Relaxed crystal structures

Dy2InSi2 (Pbam), relaxed in r2SCAN:
{"group": "Pbam", "cell": {"a": 7.317, "b": 14.214, "c": 4.183}, "sites": [["Dy", "4g", 0.1042, 0.2187, 0], ["Dy", "4g", 0.2412, 0.9646, 0], ["In", "4h", 0.0627, 0.6181, 0.5], ["Si", "4h", 0.0551, 0.0775, 0.5], ["Si", "4h", 0.1863, 0.8126, 0.5]]}

Dy8In4Si7 (Amm2), no spin, relaxed in r2SCAN:
{"group": "Amm2", "cell": {"a": 8.219, "b": 10.018, "c": 10.344}, "sites": [["Dy", "4c", 0.2489, 0, 0], ["Dy", "4c", 0.2497, 0, 0.3542], ["Dy", "8f", 0.2524, 0.176, 0.6806], ["In", "4d", 0, 0.2482, 0.4292], ["In", "4e", 0.5, 0.2445, 0.9251], ["Si", "2a", 0, 0, 0.5615], ["Si", "2a", 0, 0, 0.7936], ["Si", "2b", 0.5, 0, 0.5591], ["Si", "4d", 0, 0.1173, 0.1755], ["Si", "4e", 0.5, 0.1162, 0.1743]]}
